Relaxed structures: amorphous Ge11Si5Te84

A learned potential made each cell by melting and quenching, and DFT then relaxed it at 0 K.

A cell of the glass, with its volume free (Ge11Si5Te84), relaxed in r2SCAN+rVV10:
100
Lattice="15.3639 0 0 0 15.3639 0 0 0 15.3639" pbc="T T T"
Ge 11.874 12.383 0.004
Te 14.397 8.019 0.141
Te 14.226 3.201 0.454
Te 13.551 14.399 0.604
Te 1.654 12.559 0.801
Ge 10.129 0.519 0.925
Te 6.748 13.136 0.856
Ge 10.44 7.128 1.067
Ge 6.753 7.559 1.148
Te 1.526 3.249 1.246
Te 5.454 9.806 1.217
Ge 4.677 6.204 1.293
Si 2.921 14.695 1.34
Te 7.822 1.362 1.68
Te 11.524 10.591 1.848
Te 9.43 4.941 2.331
Te 4.729 3.871 2.483
Te 3.464 8.173 2.572
Te 1.479 0.904 2.75
Te 4.724 13.678 2.855
Te 11.775 0.345 3.014
Te 8.327 7.3 3.253
Te 12.777 4.044 3.448
Te 12.941 6.82 3.446
Te 8.929 13.117 3.393
Te 2.046 11.725 3.469
Te 15.244 10.013 3.567
Te 13.111 11.786 3.751
Si 8.191 0.157 3.895
Te 1.496 6.053 4.119
Si 3.529 4.647 4.603
Te 5.585 10.582 4.681
Te 10.026 1.414 5.021
Te 15.075 3.365 5.012
Te 5.992 0.442 5.081
Ge 7.829 11.765 5.342
Te 15.134 14.296 5.323
Te 7.248 4.396 5.663
Te 9.755 9.953 5.672
Te 2.869 2.419 5.768
Te 5.064 6.014 6.059
Te 12.593 7.194 6.198
Te 13.856 1.219 6.432
Te 9.912 6.915 6.896
Te 2.396 8.999 6.88
Te 3.656 13.963 6.904
Te 0.712 6.703 7.048
Te 6.899 2.099 7.184
Te 4.645 11.406 7.179
Te 13.427 10.05 7.513
Te 1.027 13.252 7.535
Te 10.126 4.17 7.633
Si 11.039 10.903 7.645
Te 7.946 13.175 7.551
Te 11.383 13.395 7.573
Te 12.805 4.057 8.06
Te 6.791 8.799 8.152
Te 3.748 2.981 8.321
Ge 7.773 11.036 9.134
Te 13.603 12.47 9.069
Te 0.481 0.972 9.329
Te 1.194 3.63 9.345
Te 14.552 7.357 9.56
Te 2.546 9.17 9.633
Te 10.182 10.493 10.038
Te 4.374 6.051 10.139
Ge 5.078 8.502 10.104
Te 6.425 0.184 10.415
Te 10.739 0.988 10.42
Te 6.842 4.867 10.381
Te 8.841 14.24 10.654
Te 13.04 3.354 10.802
Te 10.512 7.227 10.787
Te 6.176 11.887 11.033
Te 2.479 0.245 11.162
Te 1.589 11.869 11.427
Te 12.293 14.4 11.665
Te 10.72 4.618 11.786
Te 0.393 6.138 11.776
Te 13.523 9.67 11.776
Te 6.182 9.432 12.267
Ge 6.252 3.817 12.707
Te 7.059 1.366 12.832
Si 11.539 8.298 12.853
Te 0.987 14.173 12.97
Ge 0.1 8.338 13.144
Te 2.282 9.836 13.138
Te 3.698 3.829 13.312
Te 14.898 1.942 13.38
Te 13.733 11.911 13.569
Ge 12.792 0.481 13.836
Te 9.978 9.859 14.001
Te 5.034 13.475 14.052
Te 12.498 6.344 14.261
Te 3.633 6.385 14.251
Te 8.365 7.036 14.418
Te 10.923 2.212 14.49
Te 4.08 0.59 14.844
Te 9.655 13.684 14.812
Te 7.503 4.359 14.962

A cell of the glass, with its volume free (Ge11Si5Te84), relaxed in r2SCAN+rVV10:
100
Lattice="15.3552 0 0 0 15.3552 0 0 0 15.3552" pbc="T T T"
Te 12.898 3.409 0.139
Te 3.737 4.055 0.129
Te 5.951 7.477 0.07
Te 6.975 10.913 0.621
Ge 2.274 12.846 0.819
Te 8.431 7.179 1.227
Te 12.775 7.466 1.169
Te 3.413 1.476 1.325
Te 9.539 9.837 1.374
Te 1.088 10.602 1.543
Te 10.541 12.981 1.48
Te 7.449 13.513 1.512
Te 0.596 6.569 1.634
Te 13.293 12.086 1.632
Te 12.771 1.251 1.968
Te 7.238 2.465 1.977
Ge 12.614 5.054 2.178
Te 3.531 9.649 2.262
Te 3.138 5.403 2.445
Te 3.791 13.902 2.685
Te 10.151 4.41 2.822
Te 1.561 2.374 3.294
Te 8.871 0.659 3.499
Si 10.95 2.129 3.521
Te 15.344 0.135 3.767
Te 14.24 4.966 4.193
Te 12.93 9.063 4.291
Te 5.476 2.836 4.356
Te 10.433 7.691 4.401
Ge 2.014 14.1 4.628
Ge 3.564 10.562 4.717
Te 6.118 7.793 4.849
Te 10.915 13.983 4.75
Te 5.777 11.927 5.042
Te 5.814 0.19 5.165
Te 1.331 11.686 5.402
Te 7.654 4.13 5.574
Te 1.977 6.995 5.554
Te 9.459 10.422 5.725
Te 11.625 1.948 5.944
Si 3.931 8.529 5.896
Si 7.007 9.913 5.926
Ge 12.47 4.41 6.037
Te 8.978 13.161 6.512
Te 13.8 13.782 6.48
Te 3.514 15.035 6.614
Te 10.647 6.23 6.695
Te 3.035 4.816 6.923
Te 13.757 9.31 6.877
Te 12.506 11.629 7.706
Te 0.071 2.472 7.783
Te 6.55 4.433 8.068
Te 13.993 4.77 8.133
Te 7.986 0.78 8.229
Si 6.559 9.62 8.197
Te 4.076 9.159 8.338
Te 0.636 14.141 8.386
Te 3.531 1.898 9.032
Te 7.8 7.61 9.147
Te 11.994 15.2 9.065
Ge 14.47 0.67 9.432
Te 8.795 3.201 9.43
Ge 3.061 6.125 9.421
Te 6.827 11.724 9.49
Te 0.787 11.127 9.647
Te 5.704 0.186 9.661
Te 9.671 11.512 9.95
Te 11.698 7.465 10.268
Te 0.921 8.445 10.437
Ge 9.466 8.973 10.606
Te 12.466 10.797 11.039
Te 3.773 3.891 11.109
Te 10.855 1.262 11.244
Te 1.137 4.869 11.16
Ge 14.446 12.619 11.341
Te 2.476 14.638 11.283
Te 10.283 5.395 11.461
Te 12.858 3.102 11.634
Te 3.474 8.135 11.828
Te 14.987 1.199 11.922
Te 6.884 2.163 11.942
Te 2.756 12.046 11.983
Te 13.908 7.024 12.518
Te 6.453 6.972 12.726
Te 8.569 13.428 12.755
Te 8.69 8.852 13.07
Te 12.602 14.288 13.429
Te 15.238 11.124 13.452
Te 11.408 10.216 13.664
Te 5.375 0.622 13.789
Te 8.077 3.907 13.811
Te 11.717 6.231 14.082
Te 0.721 5.568 14.219
Ge 10.648 12.702 14.18
Te 2.336 7.903 14.322
Te 4.19 12.195 14.503
Ge 7.65 15.009 14.623
Si 14.252 13.017 14.853
Te 0.76 14.697 15.136
Te 9.279 1.73 15.189

A cell of the glass, with its volume free (Ge11Si5Te84), relaxed in r2SCAN+rVV10:
100
Lattice="15.4687 0 0 0 15.4687 0 0 0 15.4687" pbc="T T T"
Te 7.648 2.715 0.028
Te 15.426 0.442 0.403
Te 1.901 2.497 0.58
Te 8.789 12.507 0.68
Te 13.769 4.468 0.809
Te 7.346 7.202 0.916
Te 3.37 9.084 0.851
Ge 12.586 11.653 1.002
Te 11.383 9.317 1.414
Te 1.977 6.786 1.613
Te 11.084 13.65 1.728
Te 15.023 12.045 1.904
Te 4 12.681 2.182
Te 4.766 3.291 2.26
Te 8.516 10.313 2.422
Te 0.496 3.898 2.508
Te 10.957 3.252 2.663
Te 13.978 0.698 2.763
Te 5.869 14.571 2.956
Si 8.034 6.128 3.079
Te 10.58 5.889 3.404
Te 14.439 7.896 3.362
Te 7.071 3.942 3.844
Te 6.097 9.895 3.949
Te 4.301 1.129 4.042
Te 3.333 6.314 4.004
Te 14.697 13.733 3.994
Te 12.046 9.217 4.094
Te 8.715 0.343 4.38
Te 7.843 7.986 4.862
Ge 10.256 2.352 5.041
Te 13.858 4.829 5.076
Te 2.757 8.625 5.374
Te 10.574 12.513 5.369
Ge 0.146 8.439 5.646
Te 1.862 3.206 5.706
Te 2.69 12.4 5.792
Te 12.33 0.942 5.88
Si 9.038 14.205 6.319
Te 14.483 10.669 6.479
Te 9.376 4.357 6.665
Te 6.744 13.206 6.673
Te 0.918 0.795 6.799
Te 5.108 3.23 6.946
Ge 14.515 6.59 6.913
Te 3.367 14.837 6.851
Te 13.544 2.987 7.271
Te 12.045 7.349 7.257
Te 9.975 10.573 7.361
Si 1.068 11.606 7.592
Te 7.609 2.616 7.947
Te 5.981 9.386 7.957
Si 7.621 11.276 8.045
Ge 1.819 4.118 8.191
Te 4.088 5.481 8.371
Te 9.893 15.193 8.527
Te 12.925 13.676 8.69
Te 1.955 9.714 8.987
Te 0.285 13.617 8.983
Te 8.3 5.998 9.146
Te 15.411 5.683 9.172
Te 4.337 10.917 9.745
Te 1.858 2.007 9.751
Ge 11.7 7.848 9.783
Te 9.133 8.536 9.75
Te 5.615 15.458 9.785
Ge 7.969 14.418 10.205
Te 7.686 11.844 10.536
Te 13.493 9.519 10.698
Te 12.175 1.846 10.926
Ge 12.563 14.731 11.099
Te 11.971 5.674 11.185
Te 6.128 2.187 11.337
Te 4.23 5.338 11.44
Te 1.819 3.959 11.71
Te 2.355 12.348 11.736
Te 7.675 5.619 12.228
Te 2.372 8.041 12.188
Te 14.905 14.882 12.278
Te 8.71 15.31 12.531
Te 10.808 13.52 12.706
Te 2.729 0.349 12.762
Ge 10.155 6.388 12.885
Si 12.811 9.276 13.115
Te 6.365 8.948 13.194
Te 1.149 10.343 13.184
Te 4.589 13.28 13.307
Te 13.749 1.7 13.37
Te 10.339 8.954 13.522
Te 4.964 1.641 13.831
Te 9.872 2.708 13.798
Te 13.275 11.644 13.897
Ge 4.139 7.872 14.143
Te 15.17 5.703 14.223
Te 4.29 5.214 14.458
Ge 6.966 5.166 14.768
Te 14.493 8.302 14.783
Te 5.858 11.102 14.826
Te 10.808 5.044 14.997
Te 2.973 14.079 15.443

A cell of the glass, with its volume free (Ge11Si5Te84), relaxed in r2SCAN+rVV10:
100
Lattice="15.2988 0 0 0 15.2988 0 0 0 15.2988" pbc="T T T"
Te 9.69 9.601 0.154
Te 6.428 12.365 0.197
Ge 0.71 9.877 0.67
Si 7.098 14.737 0.809
Te 13.031 12.508 0.873
Te 3.365 10.07 1.192
Te 0.41 12.402 1.675
Te 6.823 7.212 1.834
Te 3.566 13.592 1.841
Te 11.388 2.504 1.955
Te 0.726 4.181 1.974
Te 9.284 14.282 2.004
Te 0.322 1.306 2.078
Te 5.256 0.551 2.189
Te 7.505 2.795 2.254
Te 12.16 6.478 2.339
Te 9.235 10.327 2.817
Te 4.847 5.487 2.949
Si 9.416 1.296 2.961
Te 6.433 9.844 3.061
Te 2.874 7.4 3.422
Te 14.148 8.871 3.395
Te 13.338 1.1 3.477
Te 12.32 10.968 3.633
Te 14.462 5.417 3.79
Te 10.232 5.056 3.895
Te 0.875 10.652 4.352
Te 6.927 12.477 4.451
Te 3.048 3.458 4.614
Te 8.967 7.383 4.864
Te 10.985 13.791 5.088
Te 7.79 3.567 5.183
Te 9.436 1.171 5.517
Te 4.314 12.986 5.466
Te 1.849 5.955 5.65
Te 5.421 0.233 5.801
Te 4.9 9.026 6.099
Te 11.84 9.958 6.294
Te 13.454 13.887 6.357
Te 0.707 8.684 6.557
Te 13.658 2.651 6.74
Te 7.727 10.93 6.751
Ge 10.193 11.87 6.831
Te 4.735 3.36 6.87
Si 8.194 6.739 7.152
Te 1.631 12.898 7.33
Te 5.57 6.611 7.448
Te 12.723 6.746 7.65
Te 1.861 0.685 7.806
Te 8.969 4.406 7.858
Te 14.713 4.787 8.117
Te 2.964 9.169 8.102
Te 6.268 15.094 8.383
Te 2.626 3.379 8.687
Te 8.908 8.613 8.655
Ge 12.478 14.438 8.726
Te 11.966 1.718 8.772
Te 14.538 11.214 9.106
Te 10.265 13.09 9.109
Ge 3.782 15.066 9.309
Te 6.612 4.491 9.679
Te 3.05 12.609 9.683
Ge 13.251 7.423 10.116
Te 0.586 7.399 10.426
Te 14.242 13.574 10.464
Te 12.427 9.903 10.564
Te 9.311 1.218 10.683
Te 0.052 2.232 11.018
Te 8.393 6.566 11.011
Te 12.368 5.093 11.338
Te 4.27 5.599 11.33
Te 5.624 8.201 11.366
Te 4.221 1.092 11.481
Te 7.756 10.915 11.635
Te 6.385 13.338 11.566
Te 3.557 10.007 12.335
Te 10.186 8.493 12.427
Si 1.933 1.323 12.548
Ge 8.389 14.87 12.45
Te 11.257 2.202 12.654
Ge 14.885 4.523 12.652
Ge 13.59 0.886 12.788
Ge 0.292 8.031 12.961
Te 8.309 4.488 13.081
Te 0.475 10.698 13.182
Ge 11.569 6.5 13.444
Te 10.332 13.403 13.384
Te 4.923 4.142 13.633
Te 1.002 14.564 13.691
Te 13.001 10.958 13.785
Ge 8.57 11.599 14.101
Te 7.348 1.133 14.272
Te 2.437 3.043 14.352
Te 2.112 6.829 14.427
Te 6.226 7.85 14.425
Te 3.57 13.647 14.353
Te 13.648 2.984 14.501
Si 3.834 8.694 14.479
Te 13.776 7.121 14.685
Te 9.922 5.429 15.175

A cell of the glass, with its volume free (Ge11Si5Te84), relaxed in r2SCAN+rVV10:
100
Lattice="15.3011 0 0 0 15.3011 0 0 0 15.3011" pbc="T T T"
Te 3.49 4.782 0.213
Te 15.186 3.039 0.264
Te 9.689 5.816 0.516
Te 6.5 7.535 0.58
Te 8.038 15.104 0.553
Te 14.769 13.452 1.095
Te 1.618 1.141 1.282
Te 2.179 7.875 1.445
Te 0.231 10.808 1.473
Te 7.614 11.426 1.685
Ge 6.032 5.027 1.785
Te 4.597 9.099 1.842
Si 10.03 12.195 1.91
Te 4.14 13.729 2.013
Ge 3.088 3.075 2.214
Ge 6.728 13.79 2.338
Te 10.591 14.616 2.388
Te 9.035 2.502 2.477
Te 12.016 2.862 2.638
Ge 10.081 8.82 2.563
Te 14.582 4.521 2.799
Te 11.714 6.841 2.907
Te 5.37 2.262 3.265
Te 13.171 13.771 3.426
Te 8.529 4.946 3.659
Te 11.224 10.85 3.697
Te 1.948 4.71 3.924
Te 7.78 8.327 3.883
Te 4.698 6.127 4.182
Te 13.738 8.27 4.209
Te 1.649 11.697 4.623
Ge 3.65 13.391 4.583
Te 0.306 15.221 4.678
Te 7.361 14.374 4.789
Si 5.329 3.931 5.22
Te 14.092 5.838 5.45
Te 11.98 3.162 5.548
Te 3.487 9.805 5.517
Te 5.754 12.234 5.683
Te 2.89 0.282 5.832
Te 7.632 3.917 6.214
Te 9.194 7.964 6.201
Te 10.495 1.098 6.509
Te 12.053 14.058 6.516
Te 1.679 7.841 6.815
Si 14.412 15.02 6.954
Te 3.656 3.606 7.094
Te 14.354 11.303 7.228
Te 9.314 10.537 7.294
Te 5.635 7.511 7.544
Te 14.499 2.097 7.844
Te 12.437 8.05 8.055
Te 5.16 14.646 8.229
Te 0.625 5.505 8.443
Te 8.108 14.121 8.403
Te 0.274 13.446 8.555
Ge 3.38 8.046 8.787
Te 5.66 3.57 9.035
Si 13.373 10.09 9.227
Te 11.595 3.748 9.533
Te 9.308 5.401 9.454
Te 1.131 1.422 9.735
Ge 14.067 6.886 9.714
Ge 8.512 9.874 9.692
Te 3.74 10.466 9.83
Te 6.911 7.81 9.943
Te 8.628 0.959 10.018
Te 4.917 1.139 10.237
Te 12.454 14.765 10.333
Te 2.488 6.233 10.528
Te 15.151 9.031 10.72
Te 11.762 11.464 10.67
Te 7.206 12.045 10.754
Te 12.894 5.268 11.402
Te 10.375 9.157 11.388
Ge 10.234 15.065 11.706
Te 15.265 2.058 12.202
Te 9.239 5.713 12.198
Si 4.342 9.834 12.204
Ge 13.98 15.06 12.426
Te 6.657 4.614 12.54
Te 0.415 13.101 12.604
Te 9.244 12.791 12.709
Te 4.045 7.426 12.883
Te 6.718 10.266 12.93
Te 2.38 15.101 13.014
Te 10.711 1.664 13.436
Te 3.776 3.031 13.357
Te 4.577 13.383 13.464
Te 0.276 6.218 13.635
Te 2.908 11.06 13.883
Ge 1.721 8.388 14.132
Te 14.441 10.026 14.268
Te 13.228 7.56 14.592
Te 12.471 15.139 14.581
Te 5.726 1.312 14.692
Te 7.602 3.495 14.971
Te 11.199 11.709 15.034
Te 10.169 9.043 15.192
Te 11.979 4.23 15.258

A cell of the glass, with its volume free (Ge11Si5Te84), relaxed in r2SCAN+rVV10:
100
Lattice="15.3169 0 0 0 15.3169 0 0 0 15.3169" pbc="T T T"
Te 3.202 10.734 0.199
Te 14.772 6.338 0.253
Te 3.602 13.876 0.303
Te 3.93 1.5 0.448
Te 7.323 8.164 0.62
Te 10.734 6.734 0.654
Te 1.337 2.727 0.956
Ge 5.98 5.639 0.962
Te 14.131 15.012 1.106
Te 13.714 3.921 1.217
Te 3.42 6.558 1.238
Si 12.97 7.697 1.344
Te 10.064 15.164 1.258
Te 11.124 11.153 1.591
Te 7.403 0.194 1.845
Te 6.987 3.015 1.978
Te 0.231 11.013 2.219
Te 5.88 9.806 2.28
Ge 0.346 13.562 2.627
Te 9.689 3.874 2.724
Si 2.752 13.819 2.678
Ge 13.142 10.754 3.254
Te 9.2 12.455 3.316
Te 2.746 4.05 3.473
Te 12.49 4.635 3.571
Te 4.282 7.937 3.599
Te 3.888 0.576 3.674
Te 13.156 8.183 3.834
Te 0.881 6.126 3.908
Te 3.335 11.784 4.077
Te 7.181 6.507 4.4
Te 11.194 0.673 4.483
Te 14.021 1.113 4.562
Ge 14.819 13.941 4.894
Te 5.616 13.185 5.091
Te 1.972 1.855 5.253
Te 9.452 5.07 5.287
Te 8.879 10.403 5.269
Te 13.002 12.116 5.492
Ge 10.357 13.576 5.658
Te 7.992 15.231 5.884
Te 6.242 2.953 6.345
Te 15.253 5.016 6.304
Si 6.786 11.342 6.374
Te 0.669 9.364 6.634
Ge 6.165 5.568 6.656
Te 5.073 9.511 6.771
Te 1.271 13.946 6.774
Te 11.405 2.288 6.921
Te 3.728 6.479 6.977
Te 12.253 6.845 7.498
Ge 14.887 7.231 7.722
Te 8.131 6.884 7.821
Ge 9.358 0.891 7.86
Te 0.059 1.189 8.002
Te 2.769 4.241 8.298
Te 7.246 12.623 8.537
Te 11.294 14.544 8.507
Te 11.063 9.015 8.692
Te 4.395 0.097 8.819
Si 5.86 2.222 8.754
Ge 0.65 10.696 8.925
Te 14.568 12.921 8.959
Te 14.494 3.703 9.339
Ge 4.558 9.764 9.38
Te 2.921 11.789 9.617
Te 11.763 3.45 9.778
Te 2.028 0.835 10.024
Te 8.067 1.68 9.95
Te 1.001 7.048 9.971
Te 10.382 12.341 10.05
Te 4.909 4.098 10.104
Te 6.891 10.507 10.332
Te 8.598 5.824 10.415
Te 14.725 9.238 10.726
Ge 10.398 7.702 10.867
Te 3.842 7.768 10.985
Te 12.93 12.081 11.204
Te 11.671 1.169 11.385
Te 6.569 13.928 12.016
Te 12.434 6.675 12.18
Te 0.798 4.322 12.332
Te 9.669 9.448 12.7
Te 0.798 13.113 12.819
Te 6.427 1.198 12.89
Te 3.645 1.528 12.984
Te 5.682 8.205 13.277
Te 1.32 10.521 13.403
Te 5.127 10.925 13.48
Te 5.795 4.951 13.647
Te 8.703 5.267 13.64
Te 2.801 5.761 13.577
Te 0.447 1.867 13.655
Te 12.095 2.539 13.765
Si 11.416 8.15 13.966
Te 10.223 14.064 13.983
Te 7.804 12.578 14.099
Te 13.655 13.527 14.087
Te 9.535 2.846 14.742
Te 13.182 9.694 15.051
